Relaxed surfaces of AgO (C2/m)

Miller indices refer to the conventional cell with roughly a = 6.2 Å, b = 3.1 Å, c = 6.1 Å, beta = 113.5°. A slab's termination, or an adsorbate's site, needn't be the most stable one. Unless it was free, the lattice is the bulk crystal's, which may come from another functional.

A (100) slab (10 Ag and 10 O atoms), relaxed in r2SCAN:
20
Lattice="3.064 0 0 0 6.0965 0 0 0 27.5433" pbc="T T F"
O 0 0.632 7.246
Ag 0 2.543 8.037
Ag 1.532 5.628 7.966
O 0 4.514 8.729
O 1.532 1.775 10.072
Ag 0 0.696 10.907
Ag 1.532 3.749 10.894
O 1.532 5.71 11.746
O 0 2.995 12.927
Ag 1.532 1.919 13.772
Ag 0 4.967 13.772
O 0 0.843 14.616
O 1.532 4.224 15.797
Ag 1.532 0.088 16.649
Ag 0 3.141 16.636
O 1.532 2.062 17.471
O 0 5.421 18.814
Ag 0 1.295 19.506
Ag 1.532 4.306 19.577
O 0 3.206 20.297
